Relaxed structures: Al0.3125Ga0.6875As0.6875P0.3125/AlAs on GaAs(001)

Each layer is strained to the substrate's lattice, and an alloy is one quasirandom cell.

A superlattice of the two layers (Al32As42Ga16P6), relaxed in r2SCAN:
96
Lattice="7.9917 0 0 0 7.9917 0 0 0 33.6292" pbc="T T T"
Al 3.989 0.002 0.66
Ga 0.002 4.009 0.682
Ga 3.995 3.993 0.659
Al 0.006 7.982 0.68
As 2.01 4.007 2.092
As 5.982 4.004 2.085
As 2.009 7.98 2.089
As 5.983 7.982 2.063
Ga 2.005 1.999 3.486
Ga 5.987 1.986 3.469
Al 2.049 5.996 3.524
Ga 5.945 6.004 3.504
As 4.004 1.994 4.896
As 7.983 1.99 4.873
P 4.007 6.003 4.883
As 7.983 6.002 4.865
Ga 4.043 4.051 6.243
Ga 7.943 4.001 6.254
Ga 4.002 7.941 6.275
Ga 7.987 7.988 6.293
As 1.995 4.012 7.605
P 5.996 4.011 7.608
P 1.997 7.977 7.604
P 5.996 7.979 7.608
Al 2 1.955 8.934
Ga 5.99 1.999 8.899
Al 6.037 5.995 8.944
Ga 1.954 6.038 8.982
As 4.003 1.987 10.325
As 7.982 1.989 10.331
As 4.007 6.005 10.325
P 7.981 6.006 10.326
Ga 0 4.049 11.689
Ga 3.994 3.997 11.716
Al 7.981 7.942 11.71
Al 4.004 7.99 11.74
As 1.995 4.015 13.119
As 5.995 4.013 13.119
As 1.993 7.972 13.12
As 5.997 7.972 13.138
Ga 1.988 1.999 14.503
Ga 6.003 2.001 14.511
Al 2.043 5.995 14.562
Ga 5.949 5.988 14.568
As 0.001 2 15.935
As 3.994 2.001 15.915
As 0.003 5.989 15.933
P 3.993 5.991 15.933
Al 3.995 4.034 17.295
Al 7.991 3.999 17.341
Al 3.996 7.953 17.29
Al 7.99 7.987 17.336
As 2.01 4.002 18.732
As 5.981 4.001 18.732
As 2.01 7.984 18.728
As 5.981 7.986 18.729
Al 2.009 1.996 20.139
Al 5.983 1.997 20.14
Al 2.001 5.994 20.152
Al 5.991 5.994 20.151
As 0 1.997 21.547
As 3.995 1.997 21.567
As 0 5.994 21.562
As 3.996 5.993 21.569
Al 0 0.003 22.973
Al 3.996 0 22.981
Al 0 3.992 22.973
Al 3.996 3.995 22.981
As 1.996 0 24.393
As 5.996 0 24.392
As 1.996 3.994 24.393
As 5.996 3.994 24.392
Al 1.998 1.997 25.809
Al 5.995 1.997 25.808
Al 1.998 5.994 25.808
Al 5.995 5.994 25.807
As 0 1.997 27.223
As 3.997 1.997 27.223
As 0 5.994 27.223
As 3.997 5.994 27.225
Al 0 0 28.639
Al 3.997 0.001 28.641
Al 0 3.995 28.636
Al 3.997 3.994 28.638
As 1.996 0.002 30.057
As 5.996 0.002 30.058
As 1.996 3.993 30.05
As 5.996 3.994 30.053
Al 1.991 2.002 31.473
Al 6.001 2.001 31.476
Al 1.999 5.989 31.463
Al 5.993 5.99 31.467
As 0.001 1.997 32.901
As 3.995 1.996 32.874
As 0.003 5.996 32.879
As 3.994 5.996 32.875
